Relaxed structures: amorphous SiO2/HfO2 with an oxide layer of 50% Tc and 50% Y

Each slab has the added oxide between SiO2 below and HfO2 above. Learned potentials melted, quenched and relaxed it. DFT then relaxed only its middle, for up to 12 steps.

A slab (Hf24O116Si24Tc4Y4), relaxed in r2SCAN:
172
Lattice="10.5 0 0 0 10.5 0 0 0 31" pbc="T T F"
O 0.204 5.249 5.373
O 2.096 7.242 5.507
O 9.776 2.42 5.628
O 10 7.893 5.729
O 7.37 8.236 5.712
O 7.091 1.838 5.774
O 4.869 7.239 5.843
O 8.949 10.359 5.837
Si 0.604 6.722 5.994
Si 10.411 3.842 6.21
Si 8.625 1.405 6.26
Si 8.78 8.806 6.31
O 4.255 3.054 6.378
Si 3.409 7.758 6.351
O 3.461 9.398 6.376
Si 6.324 7.329 6.564
Si 5.748 2.313 6.661
O 1.421 3.504 6.793
O 7.015 5.874 6.753
O 9.135 4.276 7.123
O 5.224 0.851 7.182
Si 2.862 2.906 7.3
Si 3.783 0.12 7.407
O 2.651 1.291 7.369
O 6.499 3.457 7.533
Si 7.624 4.631 7.577
O 0.657 6.54 7.611
O 3.221 7.095 7.829
O 8.755 1.414 7.903
O 6.136 8.044 8.028
O 8.639 8.682 7.959
Si 1.826 6.92 8.653
O 3.176 3.6 8.758
Si 7.291 8.768 8.918
O 3.758 9.966 8.868
O 7.843 4.937 9.141
O 7.026 10.352 9.166
Si 8.096 1.091 9.347
O 1.755 8.231 9.549
O 1.756 5.65 9.635
O 1.161 0.095 9.795
O 7.324 2.392 9.897
Si 2.488 9.639 9.867
Si 2.84 4.552 10.026
O 7.673 7.983 10.265
O 9.271 0.851 10.425
Si 7.593 3.906 10.38
O 4.114 5.386 10.603
Si 0.018 0.001 10.978
O 2.238 3.651 11.23
O 6.34 4.338 11.262
O 9.876 9.043 11.346
O 8.858 3.998 11.384
O 2.997 9.673 11.405
Si 8.703 7.948 11.531
O 9.505 6.528 11.685
Si 5.082 5.098 11.876
O 0.865 0.489 12.29
O 3.339 1.565 12.382
Si 9.098 5.163 12.469
Si 2.468 0.193 12.577
Si 2.989 3.11 12.556
O 5.529 6.412 12.706
O 4.281 4.044 12.832
O 7.706 8.054 12.816
O 8.741 0.408 13.377
O 7.851 5.539 13.422
O 10.225 4.551 13.453
Si 6.871 6.851 13.575
O 2.003 3.224 13.847
O 2.752 10.162 14.041
O 1.739 5.803 14.334
Si 0.939 4.265 14.424
O 0.652 8.42 14.507
Tc 8.839 0.285 15.048
O 6.542 7.214 15.088
Tc 1.515 7.255 15.314
O 10.39 0.738 15.531
O 8.514 9.138 15.52
O 7.621 4.383 15.704
O 4.237 4.616 15.656
O 3.07 7.843 15.703
O 7.638 1.361 15.759
O 0.613 4.044 15.959
Y 3.592 10.056 15.988
O 0.643 6.832 16.736
O 5.586 9.86 16.684
Y 6.966 8.197 16.985
Tc 7.484 4.494 17.346
Tc 4.37 4.605 17.313
O 5.905 3.347 17.537
O 5.93 5.705 17.514
Y 6.527 1.021 17.707
O 3.376 3.197 17.766
O 3.236 5.903 17.808
O 8.457 5.95 17.752
O 8.435 3.102 17.888
Y 0.828 4.841 17.869
O 2.811 9.882 17.859
O 7.968 9.913 18.021
O 4.698 1.11 19.434
O 4.58 4.587 19.64
O 9.941 4.586 19.552
O 7.231 7.861 19.573
O 4.554 8.032 19.584
O 9.802 1.107 19.709
O 2.041 4.521 19.657
O 7.363 4.57 19.707
O 2.045 7.942 19.735
O 9.759 8.056 19.671
Hf 3.275 9.773 19.74
O 2.138 1.164 19.786
O 7.312 1.254 19.765
Hf 8.671 9.831 19.893
Hf 3.423 2.749 19.989
Hf 3.424 6.385 20.033
Hf 8.622 6.357 20.035
Hf 8.694 2.82 20.104
Hf 5.958 8.094 21.148
Hf 0.752 1.041 21.221
Hf 5.935 1.033 21.223
Hf 5.99 4.572 21.221
Hf 0.709 8.091 21.215
Hf 0.779 4.572 21.282
O 4.849 9.838 21.306
O 4.875 2.792 21.424
O 10.118 6.287 21.449
O 10.134 9.821 21.437
O 10.148 2.865 21.499
O 4.883 6.33 21.462
O 2.129 9.801 21.596
O 7.386 9.786 21.551
O 2.196 2.893 21.676
O 7.418 2.888 21.701
O 2.178 6.246 21.675
O 7.408 6.306 21.668
O 1.015 1.07 23.335
O 6.264 1.069 23.336
O 1.014 4.568 23.332
O 6.264 4.569 23.337
O 1.013 8.074 23.334
O 6.264 8.068 23.334
O 3.543 1.073 23.529
O 8.793 1.066 23.534
O 3.542 4.572 23.531
O 8.791 4.565 23.531
O 3.542 8.074 23.526
O 8.792 8.07 23.532
Hf 2.428 2.822 23.817
Hf 7.677 2.816 23.821
Hf 2.428 6.324 23.814
Hf 7.678 6.318 23.819
Hf 2.425 9.823 23.815
Hf 7.677 9.819 23.82
Hf 5.011 1.07 24.921
Hf 10.265 1.068 24.922
Hf 5.014 4.571 24.922
Hf 10.265 4.567 24.918
Hf 5.012 8.072 24.918
Hf 10.264 8.071 24.92
O 1.06 2.822 25.291
O 3.866 2.823 25.346
O 6.308 2.819 25.294
O 9.118 2.819 25.348
O 1.06 6.323 25.288
O 3.868 6.324 25.341
O 6.31 6.323 25.294
O 9.12 6.317 25.343
O 1.056 9.823 25.29
O 3.861 9.823 25.345
O 6.303 9.819 25.288
O 9.113 9.819 25.353

A slab (Hf24O116Si24Tc4Y4), relaxed in r2SCAN:
172
Lattice="10.5 0 0 0 10.5 0 0 0 31" pbc="T T F"
O 7.592 0.254 5.372
O 5.003 0.852 5.363
O 8.409 8.034 5.377
O 2.281 0.068 5.649
O 10.147 10.115 5.598
O 7.334 5.437 5.75
O 4.732 4.597 5.812
O 6.743 2.852 5.918
Si 8.635 9.6 5.9
Si 6.46 1.243 6.033
O 3.147 2.494 6.116
O 2.041 4.934 6.086
Si 3.574 0.929 6.161
O 9.927 5.965 6.183
Si 8.407 6.592 6.208
Si 6.264 4.363 6.368
Si 3.355 4.049 6.501
Si 0.918 10.482 6.547
Si 0.693 5.272 6.954
O 0.814 1.424 7.269
O 8.428 9.501 7.509
O 3.861 0.274 7.637
O 6.341 0.931 7.625
O 0.218 3.897 7.618
O 7.872 6.981 7.7
O 5.873 8.886 7.816
O 0.94 9.397 7.751
O 6.105 4.55 7.999
O 3.555 4.084 8.126
O 1.153 6.205 8.181
Si 7.405 8.448 8.205
Si 5.293 10.36 8.277
Si 0.314 2.493 8.36
O 9.287 2.164 8.753
Si 4.897 4.13 9.04
Si 0.688 9.318 9.324
O 1.392 2.425 9.562
Si 0.437 6.405 9.691
O 10.407 7.94 9.651
O 7.564 8.494 9.799
O 5.087 2.804 9.886
O 5.437 10.415 9.878
O 10.178 10.444 9.904
O 2.18 9.499 9.98
Si 9.384 1.317 10.154
O 4.451 5.249 10.182
O 9.738 5.377 10.251
O 7.918 1.171 10.759
O 1.558 6.455 10.846
O 5.443 7.405 11.112
Si 6.965 7.886 11.148
Si 1.312 2.289 11.197
O 10.19 2.127 11.351
O 7.745 6.522 11.504
Si 2.574 9.921 11.505
Si 5.622 10.456 11.467
Si 8.7 5.18 11.556
Si 4.733 6.027 11.6
O 7.89 3.699 11.665
O 1.971 0.89 11.752
Y 4.311 3.157 11.82
O 2.182 3.413 11.887
O 4.136 10.067 11.978
O 5.924 1.483 12.11
Si 7.585 2.1 12.072
O 6.764 9.343 12.055
Si 1.985 7.105 12.269
O 1.931 8.735 12.375
O 5.348 4.872 12.524
O 3.481 6.585 12.453
O 9.449 5.374 12.959
O 8.097 1.425 13.409
O 1.073 6.661 13.495
O 9.168 7.977 13.687
Si 10 6.606 13.883
Y 8.247 9.854 14.157
O 8.978 3.626 14.875
O 10.037 6.17 15.448
O 9.84 0.208 15.495
O 4.829 7.06 15.941
O 0.944 8.789 15.916
O 6.934 9.459 15.862
O 7.105 5.431 16.01
O 2.556 3.521 16.078
Tc 8.149 4.06 16.245
O 1.936 0.715 16.588
O 7.211 2.651 16.678
O 2.318 6.317 16.809
Tc 0.482 10.385 16.791
Hf 0.32 7.188 16.942
Y 6.994 7.571 17.092
Tc 3.746 7.243 17.25
O 3.338 8.887 17.239
O 9.043 7.922 17.295
Y 6.478 0.44 17.395
Tc 3.535 3.455 17.416
O 4.544 2.019 17.478
O 9.258 4.539 17.481
O 4.495 4.836 17.499
O 10.164 1.029 17.919
O 0.492 9.149 18.261
O 5.147 7.38 18.471
O 7.317 9.15 18.772
O 7.49 1.07 19.044
O 2.718 3.211 18.983
O 0.116 6.566 18.982
O 5.04 10.379 19.103
O 2.828 7.114 19.187
O 7.894 6.62 19.306
O 0.066 3.436 19.405
Hf 9.22 8.4 19.379
O 7.982 3.503 19.51
Hf 3.83 1.453 19.715
Hf 9.285 1.802 19.691
Hf 9.299 5.063 19.718
O 2.529 10.399 19.71
Hf 3.881 8.753 19.783
O 9.498 10.283 20.123
O 5.584 5.104 20.623
Hf 6.927 10.287 20.585
O 5.464 1.832 20.703
Hf 1.515 6.717 20.796
Hf 6.616 6.785 20.915
O 0.168 8.269 20.946
O 5.462 8.54 20.946
Hf 1.399 3.456 20.959
Hf 6.636 3.461 20.969
Hf 0.928 10.159 21.002
O 0.333 1.615 21.109
O 0.183 5.177 21.195
O 2.867 1.921 21.35
O 2.686 5.059 21.321
O 7.976 8.539 21.268
O 7.993 1.599 21.408
O 8.032 5.173 21.426
O 2.681 8.511 21.385
O 1.581 3.354 22.999
O 6.829 3.357 23.01
O 1.578 6.858 23.004
O 6.825 6.86 23.016
O 1.576 10.349 22.999
O 6.824 10.353 23.012
O 4.109 3.353 23.201
O 9.357 3.355 23.205
O 4.108 6.853 23.197
O 9.354 6.855 23.204
O 4.105 10.351 23.206
O 9.352 10.35 23.208
Hf 2.996 1.601 23.483
Hf 8.244 1.603 23.494
Hf 2.994 5.102 23.482
Hf 8.242 5.103 23.497
Hf 2.991 8.601 23.485
Hf 8.238 8.603 23.499
Hf 0.334 3.351 24.588
Hf 5.579 3.352 24.594
Hf 0.329 6.851 24.59
Hf 5.574 6.852 24.597
Hf 0.333 10.349 24.589
Hf 5.578 10.351 24.597
O 1.627 1.599 24.953
O 4.432 1.603 25.017
O 6.874 1.604 24.965
O 9.687 1.603 25.017
O 1.627 5.098 24.956
O 4.431 5.105 25.014
O 6.874 5.1 24.971
O 9.686 5.105 25.019
O 1.627 8.604 24.963
O 4.431 8.599 25.017
O 6.874 8.607 24.977
O 9.685 8.6 25.021

A slab (Hf24O116Si24Tc4Y4), relaxed in r2SCAN:
172
Lattice="10.5 0 0 0 10.5 0 0 0 31" pbc="T T F"
O 1.678 7.81 5.217
O 2.26 10.498 5.449
O 1.025 2.388 5.659
O 1.518 5.007 5.714
O 9.948 6.637 5.682
O 4.038 8.484 5.869
O 7.526 5.428 5.987
Si 1.042 6.544 5.998
Si 2.509 8.99 5.974
Si 2.102 1.363 6.324
O 3.497 2.172 6.314
O 5.216 6.1 6.349
O 5.747 3.474 6.389
Si 0.705 3.779 6.434
O 9.637 4.157 6.407
O 5.687 0.768 6.474
Si 9.001 5.64 6.536
Si 6.244 4.941 6.835
Si 4.978 2.168 6.929
Si 4.938 7.596 6.877
O 6.199 8.6 7.149
O 2.074 9.091 7.527
O 1.365 6.654 7.597
Si 6.011 10.142 7.616
O 1.629 1.094 7.873
O 0.963 3.523 8.036
O 8.922 6.267 8.028
O 4.189 7.248 8.245
O 7.383 0.137 8.283
O 9.574 1.588 8.333
O 6.573 4.87 8.442
Si 1.471 7.997 8.522
O 4.911 2.234 8.572
O 4.709 10.22 8.641
Si 0.591 2.062 8.676
O 10.448 8.305 8.949
Si 8.236 1.189 9.151
Si 9.278 7.193 9.287
Si 4.503 1.035 9.576
O 8.124 8.259 9.674
O 7.616 2.466 9.832
Si 3.955 7.287 9.864
O 2.369 7.707 9.863
Si 5.891 5.088 9.962
O 4.417 5.748 10.134
O 3.063 1.268 10.211
O 0.652 2.058 10.27
O 8.751 0.27 10.422
O 9.515 6.251 10.608
O 6.953 6.061 10.697
O 5.489 0.876 10.807
O 5.826 3.767 10.897
Si 8.356 9.296 10.88
O 4.705 8.232 10.975
Si 1.849 1.558 11.201
Si 7.197 2.992 11.32
Si 8.291 5.682 11.551
O 8.34 4.065 11.74
O 1.504 0.013 11.75
O 7.083 9.193 11.787
O 9.651 8.838 11.864
Si 5.629 8.696 12.269
Si 5.485 1.082 12.432
O 1.973 2.557 12.402
O 6.93 1.887 12.488
Tc 0.399 9.657 12.88
O 4.39 2.047 13.038
O 8.171 6.382 12.988
O 5.12 10.084 12.974
O 5.82 7.556 13.365
Si 3.011 2.663 13.684
O 1.288 8.563 13.747
O 10.216 0.29 13.876
O 3.238 4.213 14
Si 6.947 6.569 14.091
O 6.087 5.218 14.348
O 2.454 1.782 14.875
O 7.849 10.036 15.031
O 0.703 6.004 15.121
Hf 4.47 4.879 15.425
O 3.421 6.999 15.545
O 7.549 7.103 15.459
O 10.162 8.802 15.978
O 4.799 3.124 16.228
Tc 8.82 9.755 16.39
O 2.944 9.732 16.483
O 2.486 4.479 16.645
Tc 0.918 5.198 16.562
O 10.214 3.932 16.718
Tc 3.768 8.241 16.719
O 5.432 8.573 16.653
O 9.357 0.757 16.995
Y 2.985 1.642 16.952
O 5.207 5.496 17.264
Y 6.917 6.866 17.518
O 7.905 9.032 17.733
O 0.75 6.271 17.889
O 7.4 2.338 18.035
Hf 5.785 3.49 18.032
O 1.345 1.645 18.232
O 7.694 4.953 18.345
O 3.445 7.63 18.269
Hf 9.104 3.355 18.413
O 4.533 1.908 18.546
Y 7.833 0.496 19.567
O 9.489 1.956 19.693
O 6.408 7.028 19.743
O 5.514 4.321 19.818
O 9.705 4.678 19.775
O 5.911 9.815 19.842
Hf 0.761 0.822 19.914
O 2.462 4.64 19.85
O 9.741 9.883 19.871
O 2.732 10.332 20.015
Y 4.197 6.108 20.106
Hf 4.591 0.809 20.3
Hf 0.841 5.819 20.269
O 9.762 7.126 20.44
Hf 8.048 5.937 20.452
O 2.081 7.36 20.518
O 6.45 1.811 20.688
O 1.288 2.081 21.278
O 4.103 2.321 21.535
Hf 6.148 8.611 21.492
Hf 2.716 8.937 21.541
Hf 5.864 3.466 21.616
Hf 2.483 3.552 21.614
O 4.401 7.662 21.564
Hf 9.467 8.816 21.559
O 7.798 7.475 21.834
O 7.527 4.709 21.871
O 7.839 10.031 21.852
O 4.278 4.846 22.036
O 1.001 5.014 22.041
O 0.827 9.748 21.964
O 4.431 10.117 22.036
O 2.568 3.631 23.684
O 6.07 3.631 23.686
O 9.57 3.632 23.687
O 2.57 8.881 23.673
O 6.067 8.883 23.674
O 9.57 8.886 23.672
O 2.569 0.907 23.868
O 6.069 0.907 23.871
O 9.569 0.912 23.869
O 2.57 6.155 23.879
O 6.07 6.155 23.877
O 9.57 6.158 23.867
Hf 0.818 5.04 24.168
Hf 4.319 5.041 24.169
Hf 7.82 5.04 24.169
Hf 0.818 10.293 24.155
Hf 4.318 10.291 24.154
Hf 7.819 10.294 24.154
Hf 2.569 2.373 25.264
Hf 6.069 2.373 25.266
Hf 9.569 2.374 25.267
Hf 2.57 7.629 25.26
Hf 6.07 7.63 25.26
Hf 9.57 7.628 25.255
O 0.82 3.666 25.64
O 4.318 3.666 25.639
O 7.818 3.666 25.642
O 0.818 8.919 25.626
O 4.317 8.92 25.627
O 7.816 8.919 25.623
O 0.819 1.224 25.686
O 4.317 1.224 25.684
O 7.819 1.224 25.688
O 0.815 6.479 25.69
O 4.32 6.479 25.692
O 7.823 6.48 25.689

A slab (Hf24O116Si24Tc4Y4), relaxed in r2SCAN:
172
Lattice="10.5 0 0 0 10.5 0 0 0 31" pbc="T T F"
O 0.426 2.668 5.297
O 3.056 2.138 5.419
O 5.72 2.302 5.362
O 8.345 2.953 5.449
O 6.562 4.777 5.927
Si 6.883 3.196 6.057
Si 4.426 1.811 6.21
Si 9.728 3.36 6.157
Si 1.737 2.535 6.252
O 10.031 4.957 6.282
O 4.343 6.039 6.252
O 3.531 8.483 6.33
O 1.696 6.511 6.431
O 4.562 0.267 6.586
Si 3.181 6.99 6.832
O 1.871 3.975 7.021
Si 5.746 5.693 6.976
Si 0.891 5.282 7.122
O 1.403 1.349 7.329
O 6.633 6.939 7.464
Si 4.098 9.515 7.453
O 4.299 2.592 7.633
O 6.863 2.815 7.652
O 9.836 2.84 7.712
O 9.449 0.381 8.186
Si 0.095 1.511 8.284
O 5.412 4.876 8.338
O 5.341 8.984 8.342
Si 5.512 3.273 8.452
O 3.284 7.019 8.466
O 7.892 8.933 8.514
O 2.936 9.624 8.604
O 0.522 5.616 8.661
Si 6.588 8.017 8.668
Si 8.521 10.178 9.302
Si 2.82 8.236 9.475
O 0.609 1.701 9.788
O 1.28 7.898 9.799
O 7.471 0.768 9.89
O 5.588 2.674 9.925
Si 0.619 6.441 10.048
O 6.473 7.322 10.105
O 9.317 9.531 10.546
O 9.713 6.873 10.739
Si 6.46 1.626 10.798
O 3.631 8.248 10.845
O 1.418 5.524 11.113
Si 1.228 2.028 11.224
O 2.78 2.567 11.175
Si 9.354 8.246 11.538
O 5.476 0.649 11.604
Si 6.673 7.003 11.678
O 7.006 5.415 11.841
O 7.215 2.623 11.875
O 0.382 3.243 11.902
O 1.09 0.684 12.138
O 7.924 7.896 12.219
Si 1.086 4.623 12.424
Si 3.892 8.09 12.45
Si 3.573 3.095 12.53
O 5.003 3.868 12.487
O 5.376 7.39 12.539
Si 6.63 4.025 12.568
O 10.428 8.766 12.669
O 9.044 0.513 13.022
Si 10.473 10.367 12.987
Si 4.799 0.453 13.1
O 3.952 9.593 13.065
O 2.511 4.177 13.165
O 2.821 7.263 13.269
O 3.801 1.73 13.352
O 0.242 5.377 13.55
O 7.388 3.907 14.002
O 5.92 0.493 14.213
Y 7.68 1.588 14.239
O 0.527 0.031 14.625
O 10.162 2.714 14.568
Y 1.915 6.404 14.985
Y 9.192 4.869 15.133
O 2.244 2.103 15.316
Tc 0.662 1.637 15.45
O 10.008 7.073 15.41
O 7.144 6.395 15.538
O 4.36 6.145 15.675
O 8.098 9.175 15.747
O 1.001 4.689 16.157
O 8.236 1.82 16.26
Tc 5.742 6.735 16.483
Tc 9.238 8.206 16.524
O 5.584 8.464 16.838
O 2.129 7.405 16.871
O 0.262 1.692 17.118
O 10.405 9.238 17.118
O 4.559 0.893 17.164
O 8.908 4.405 17.224
O 5.32 3.367 17.625
O 2.616 2.769 17.76
O 8.517 7.252 17.805
Hf 1.314 4.454 18.028
O 5.897 5.945 17.955
Hf 8.601 2.188 18.082
Tc 4.212 2.287 18.245
Hf 5.382 9.881 18.424
O 6.949 0.947 18.63
O 0.346 6.113 18.781
Hf 2.017 7.446 18.779
O 2.923 5.378 18.871
Hf 8.926 5.372 19.001
O 3.877 8.643 19.151
O 9.43 0.621 19.302
O 10.383 3.601 19.254
O 7.708 3.651 19.34
O 4.246 0.74 19.508
O 0.929 8.94 19.501
O 6.8 9.107 19.677
O 4.022 3.141 19.921
O 7.88 6.447 20.328
Hf 7.657 0.44 20.526
Hf 0.256 10.271 20.675
Hf 3.666 5.182 20.801
O 1.3 1.55 20.863
O 2.564 6.909 20.877
O 5.134 6.914 21.141
O 6.227 1.701 21.179
Hf 6.886 7.808 21.24
Hf 3.725 8.489 21.217
O 8.892 1.943 21.345
Hf 0.104 3.128 21.254
Hf 7.198 3.431 21.276
Y 3.591 1.549 21.444
O 2.042 4.228 21.633
O 8.938 9.627 21.579
O 5.464 4.41 21.716
O 9.053 4.441 21.709
O 2.26 9.862 21.708
O 5.443 9.545 21.758
O 0.252 8.326 23.35
O 0.253 3.075 23.36
O 3.755 3.075 23.357
O 7.262 3.072 23.361
O 3.754 8.327 23.351
O 7.258 8.322 23.352
O 7.255 0.349 23.542
O 0.252 0.353 23.544
O 3.756 0.353 23.546
O 0.25 5.6 23.552
O 3.752 5.599 23.554
O 7.255 5.599 23.553
Hf 2 4.485 23.843
Hf 5.503 4.487 23.844
Hf 9.003 4.482 23.847
Hf 2.002 9.738 23.831
Hf 5.504 9.736 23.834
Hf 9.004 9.732 23.83
Hf 0.252 1.817 24.94
Hf 3.755 1.821 24.939
Hf 7.256 1.815 24.94
Hf 0.251 7.074 24.936
Hf 3.751 7.075 24.937
Hf 7.254 7.072 24.939
O 2.005 3.112 25.314
O 5.502 3.113 25.314
O 9.004 3.109 25.322
O 2 8.366 25.303
O 5.499 8.367 25.309
O 9.003 8.364 25.308
O 2.003 0.671 25.359
O 5.508 0.671 25.362
O 9.002 0.666 25.36
O 2 5.925 25.367
O 5.503 5.927 25.366
O 9.001 5.923 25.37

A slab (Hf24O116Si24Tc4Y4), relaxed in r2SCAN:
172
Lattice="10.5 0 0 0 10.5 0 0 0 31" pbc="T T F"
O 8.34 2.939 5.21
O 9.342 5.638 5.45
O 2.795 9.296 5.641
O 4.373 0.968 5.798
O 0.444 3.66 5.809
O 0.24 7.899 5.774
Si 9.357 4.074 5.896
O 2.63 5.498 5.915
O 7.881 7.636 6.171
O 5.598 9.187 6.221
O 5.832 3.13 6.339
Si 9.432 7.019 6.317
Si 4.148 9.952 6.346
O 2.979 3.093 6.415
Si 1.805 4.212 6.54
O 5.072 6.774 6.508
Si 1.552 8.604 6.513
Si 4.413 2.364 6.647
Si 7.42 2.819 6.619
Si 6.339 7.835 6.785
Si 3.541 6.37 6.963
O 8.438 3.956 7.294
O 2.469 7.542 7.378
O 0.802 9.751 7.377
O 7.462 1.465 7.552
O 9.897 6.681 7.858
O 3.784 10.035 7.938
O 1.189 4.68 7.997
O 4.423 2.023 8.235
O 3.766 5.393 8.238
O 6.7 7.83 8.362
Si 0.62 0.262 8.616
O 9.77 1.144 8.603
O 1.883 1.278 8.616
Si 3.447 0.871 8.8
Si 0.252 5.694 8.858
Si 8.202 1.289 9.006
O 8.052 2.919 9.492
O 1.07 6.844 9.637
O 10.07 4.602 9.838
Si 4.253 5.157 9.763
O 5.767 5.785 9.816
Si 6.136 7.382 9.856
O 0.613 9.645 9.867
O 4.101 3.628 10.203
O 7.777 0.567 10.391
O 3.872 0.938 10.367
Si 8.762 3.958 10.549
O 4.782 8.097 10.483
Si 0.798 8.153 10.556
O 3.348 5.967 10.824
O 7.369 7.721 10.82
Si 4.42 2.308 11.089
O 6.079 2.416 11.267
O 8.247 5.344 11.271
O 9.936 7.698 11.341
Si 3.605 7.436 11.446
O 2.191 8.258 11.437
Si 7.534 1.668 11.648
Si 8.505 6.949 11.67
O 8.723 2.851 11.782
O 3.932 2.386 12.603
O 4.117 7.202 12.987
O 7.243 1.225 13.137
O 8.274 7.032 13.244
O 4.845 9.91 13.375
Y 5.729 2.827 13.619
O 2.719 5.125 13.719
O 5.425 4.978 13.885
Si 4.133 5.927 14.02
O 10.498 4.845 14.246
Si 1.526 4.521 14.606
Y 8.546 5.592 14.685
O 1.698 2.978 15.039
Tc 4.715 10.272 14.993
O 7.547 3.423 15.192
O 5.213 1.406 15.284
O 3.028 10.18 15.474
O 4.019 6.429 15.589
O 9.993 7.239 15.692
O 0.178 9.926 15.772
O 5.702 9.219 15.907
O 1.714 5.271 16.129
Y 1.575 1.286 16.234
O 7.044 6.865 16.301
Tc 0.316 8.421 16.576
O 9.85 2.5 16.752
Tc 8.073 2.951 16.783
O 1.968 7.975 16.794
O 7.562 1.369 16.927
O 8.97 4.846 16.865
Hf 3.156 6.126 17.322
Hf 0.325 4.372 17.378
O 4.18 4.254 17.476
O 3.646 1.358 17.61
Tc 6.414 7.647 17.678
O 4.675 7.736 17.772
O 1.872 3.035 17.952
O 6.923 3.674 17.98
Si 3.482 2.893 18.089
O 7.248 9.024 18.108
O 10.145 8.456 18.157
O 1.117 0.528 18.259
O 1.33 5.702 18.587
O 6.708 6.46 19.008
Hf 2.961 10.378 19.09
O 10.143 3.614 19.184
Hf 5.627 4.587 19.31
O 4.102 5.97 19.493
O 4.195 3.043 19.606
O 2.324 8.571 19.67
O 4.836 10.166 19.657
Hf 0.359 1.619 19.822
O 8.779 1.599 19.872
O 9.617 6.559 19.937
Hf 0.433 8.116 20.192
O 10.394 10.052 20.277
Hf 0.382 4.971 20.449
O 2.34 1.071 20.506
O 6.883 4.273 20.797
O 1.446 3.338 21.007
O 7.221 8.844 21.076
O 1.524 6.559 21.212
Hf 3.483 6.593 21.333
Y 8.03 6.641 21.335
Hf 8.161 2.733 21.421
Hf 5.561 10.03 21.408
Hf 8.735 10.18 21.424
Hf 3.287 2.754 21.481
O 7.098 0.993 21.703
O 9.433 4.612 21.842
O 4.145 4.712 21.857
O 4.58 8.195 21.904
O 9.683 8.265 21.914
O 4.503 1.243 22.008
O 9.823 1.428 22.006
O 3.172 2.979 23.589
O 8.424 2.979 23.579
O 3.174 6.478 23.59
O 8.425 6.479 23.579
O 3.172 9.981 23.59
O 8.423 9.98 23.58
O 0.451 2.976 23.78
O 5.698 2.975 23.785
O 0.452 6.476 23.778
O 5.699 6.474 23.783
O 0.45 9.974 23.781
O 5.698 9.975 23.785
Hf 4.585 1.225 24.076
Hf 9.837 1.225 24.064
Hf 4.585 4.724 24.076
Hf 9.837 4.725 24.064
Hf 4.587 8.224 24.075
Hf 9.838 8.225 24.064
Hf 1.92 2.974 25.172
Hf 7.174 2.974 25.166
Hf 1.92 6.474 25.172
Hf 7.174 6.474 25.165
Hf 1.92 9.974 25.172
Hf 7.174 9.973 25.166
O 3.215 1.228 25.549
O 8.467 1.227 25.537
O 3.215 4.725 25.548
O 8.467 4.727 25.535
O 3.215 8.227 25.546
O 8.466 8.226 25.534
O 0.774 1.225 25.592
O 6.028 1.224 25.598
O 0.773 4.726 25.594
O 6.027 4.724 25.597
O 0.773 8.223 25.594
O 6.027 8.224 25.597
